Computed properties of YVCu2Te4 (P2/m)

YVCu2Te4 was derived from YScCu2Te4 (P2/m; itself a constructed crystal) by replacing Sc by V.

The geometry is from r2SCAN (500 eV cutoff) under symmetry constraints. Values from PBEsol, the machine-learned potential PET-OMat-S and the hybrid HSE06 follow a separate relaxation.

Computing times, on virtual CPUs of a shared AMD EPYC server
Method | k-points | One run
r2SCAN | 6×9×6 | 80 s on 4 CPUs
PBEsol | 6×9×6 | 91 s on 2 CPUs
r2SCAN+D3(BJ)-ATM | 6×9×6 | 2 min on 2 CPUs
HSE06 | 6×9×6 | 2.1 min on 16 CPUs
PET-OMat-S | n/a | under 1 s on 1 CPU
One run is the wall time to compute the 8-atom cell from scratch, at fixed geometry with those k-points, plus any analysis of its bands, orbitals and charges, which differs between methods.

r2SCAN tends to overstate a metal's moments. The density of states is a broadened average over interpolated bands, and can be 20% or more from the value at the Fermi level itself. Bulk YVCu2Te4 was computed with parallel spins. At its relaxed geometry under PBEsol, the lower of two antiparallel starts ends about 15 meV per magnetic atom higher, and no other order was tried.

Property | r2SCAN | PBEsol | PET-OMat-S | HSE06
Formation energy (eV/atom) | −0.667 | −0.451 | −0.487 | −0.804
Spin moment per atom (μB) | 0.28 | 0.27 | n/a | 0.25
Volume per atom (Å³) | 26.60 | 25.44 | 26.93 | 27.20
Bulk modulus (GPa) | n/a | 50 | 44 | n/a
Density of states at E_F (states/eV per atom) | 0.52 | 0.54 | n/a | n/a
Shear modulus (GPa) | n/a | 18 | 16 | n/a
Debye temperature from elasticity (K) | n/a | 192 | 183 | n/a
Highest phonon at Γ (cm⁻¹) | 196 | 206 | 189 | n/a

It has no band gap in r2SCAN, and the states at the Fermi level are mainly V d and Te p.

At 0 K, r2SCAN finds no imaginary vibration at the zone centre, though PET-OMat-S finds a vibration that is very soft or unstable.

The crystal is monoclinic, P2/m (No. 10), with a = 6.846 Å, b = 4.257 Å, c = 7.310 Å, β = 92.9°. Its sites are V 1f (0, 1/2, 1/2); Cu 2m (0.398, 0, 0.343); Y 1a (0, 0, 0); Te 2m (0.228, 0, 0.657), 2n (0.258, 1/2, 0.189).